Relaxed crystal structures

MnFe6Ga (P-6m2), relaxed in r2SCAN:
{"group": "P-6m2", "cell": {"a": 5.169, "c": 4.194}, "sites": [["Mn", "1a", 0, 0, 0], ["Fe", "3j", 0.5074, 0.4926, 0], ["Fe", "3k", 0.8249, 0.1751, 0.5], ["Ga", "1d", "1/3", "2/3", 0.5]]}

Y2Mn3Ga (R-3m), relaxed in r2SCAN:
{"group": "R-3m", "cell": {"a": 5.521, "c": 13.593}, "sites": [["Y", "6c", 0, 0, 0.3753], ["Mn", "9d", 0.5, 0, 0.5], ["Ga", "3a", 0, 0, 0]]}

Mn3Ir4Ga (P-6m2), relaxed in r2SCAN:
{"group": "P-6m2", "cell": {"a": 5.556, "c": 4.196}, "sites": [["Ir", "1a", 0, 0, 0], ["Ir", "3j", 0.4993, 0.5007, 0], ["Mn", "3k", 0.8327, 0.1673, 0.5], ["Ga", "1d", "1/3", "2/3", 0.5]]}

MnIr4Ga (P-6m2), relaxed in r2SCAN:
{"group": "P-6m2", "cell": {"a": 2.761, "c": 12.78}, "sites": [["Mn", "1a", 0, 0, 0], ["Ir", "2h", "1/3", "2/3", 0.1624], ["Ir", "2i", "2/3", "1/3", 0.3417], ["Ga", "1b", 0, 0, 0.5]]}

Mn4Ir3Ga (I-4m2), relaxed in r2SCAN:
{"group": "I-4m2", "cell": {"a": 3.774, "c": 15.616}, "sites": [["Mn", "4f", 0, 0.5, -0.0012], ["Mn", "4e", 0, 0, 0.1251], ["Ir", "4e", 0, 0, 0.3814], ["Ir", "2c", 0, 0.5, 0.25], ["Ga", "2d", 0, 0.5, 0.75]]}

Mn4NiIr2Ga (I-4m2), relaxed in r2SCAN:
{"group": "I-4m2", "cell": {"a": 3.777, "c": 15.029}, "sites": [["Mn", "4f", 0, 0.5, -0.0012], ["Mn", "4e", 0, 0, 0.1273], ["Ir", "4e", 0, 0, 0.3755], ["Ni", "2c", 0, 0.5, 0.25], ["Ga", "2d", 0, 0.5, 0.75]]}

Mn4RuIr2Ga (I-4m2), relaxed in r2SCAN:
{"group": "I-4m2", "cell": {"a": 3.75, "c": 15.754}, "sites": [["Mn", "4f", 0, 0.5, -0.0015], ["Mn", "4e", 0, 0, 0.1248], ["Ir", "4e", 0, 0, 0.3806], ["Ru", "2c", 0, 0.5, 0.25], ["Ga", "2d", 0, 0.5, 0.75]]}

Mn4OsIr2Ga (I-4m2), relaxed in r2SCAN:
{"group": "I-4m2", "cell": {"a": 3.763, "c": 15.678}, "sites": [["Mn", "4f", 0, 0.5, -0.002], ["Mn", "4e", 0, 0, 0.1253], ["Ir", "4e", 0, 0, 0.3802], ["Os", "2c", 0, 0.5, 0.25], ["Ga", "2d", 0, 0.5, 0.75]]}

Mn4IrPt2Ga (I-4m2), relaxed in r2SCAN:
{"group": "I-4m2", "cell": {"a": 3.786, "c": 16.127}, "sites": [["Mn", "4f", 0, 0.5, -0.0023], ["Mn", "4e", 0, 0, 0.1303], ["Pt", "4e", 0, 0, 0.3821], ["Ir", "2c", 0, 0.5, 0.25], ["Ga", "2d", 0, 0.5, 0.75]]}

Mn4Rh2IrGa (I-4m2), relaxed in r2SCAN:
{"group": "I-4m2", "cell": {"a": 3.773, "c": 15.642}, "sites": [["Mn", "4f", 0, 0.5, -0.0017], ["Mn", "4e", 0, 0, 0.1263], ["Rh", "4e", 0, 0, 0.381], ["Ir", "2c", 0, 0.5, 0.25], ["Ga", "2d", 0, 0.5, 0.75]]}

Mn4Ir2PtGa (Imm2), relaxed in r2SCAN:
{"group": "Imm2", "cell": {"a": 3.781, "b": 3.796, "c": 15.8}, "sites": [["Mn", "2b", 0, 0.5, -0.0015], ["Mn", "2b", 0, 0.5, 0.5003], ["Mn", "2a", 0, 0, 0.1293], ["Mn", "2a", 0, 0, 0.8745], ["Pt", "2a", 0, 0, 0.6188], ["Ir", "2a", 0, 0, 0.3846], ["Ir", "2b", 0, 0.5, 0.2522], ["Ga", "2b", 0, 0.5, 0.7551]]}

Mn4OsIr2Ga (P4/mmm), relaxed in r2SCAN:
{"group": "P4/mmm", "cell": {"a": 3.829, "c": 7.518}, "sites": [["Mn", "4i", 0, 0.5, 0.258], ["Ir", "1a", 0, 0, 0], ["Ga", "1c", 0.5, 0.5, 0], ["Os", "1b", 0, 0, 0.5], ["Ir", "1d", 0.5, 0.5, 0.5]]}

Mn4OsIr2Ga (Pmm2), relaxed in r2SCAN:
{"group": "Pmm2", "cell": {"a": 4.253, "b": 4.235, "c": 6.154}, "sites": [["Ir", "1b", 0, 0.5, 0], ["Ir", "1c", 0.5, 0, 0.003], ["Ga", "1a", 0, 0, 0.2435], ["Mn", "1d", 0.5, 0.5, 0.2489], ["Os", "1b", 0, 0.5, 0.5012], ["Mn", "1c", 0.5, 0, 0.5007], ["Mn", "1a", 0, 0, 0.7483], ["Mn", "1d", 0.5, 0.5, 0.7499]]}

Mn4OsIr2Ga (I4/mmm), relaxed in r2SCAN:
{"group": "I4/mmm", "cell": {"a": 5.458, "c": 7.363}, "sites": [["Mn", "8f", 0.25, 0.25, 0.25], ["Ir", "4c", 0, 0.5, 0], ["Ga", "2a", 0, 0, 0], ["Os", "2b", 0, 0, 0.5]]}
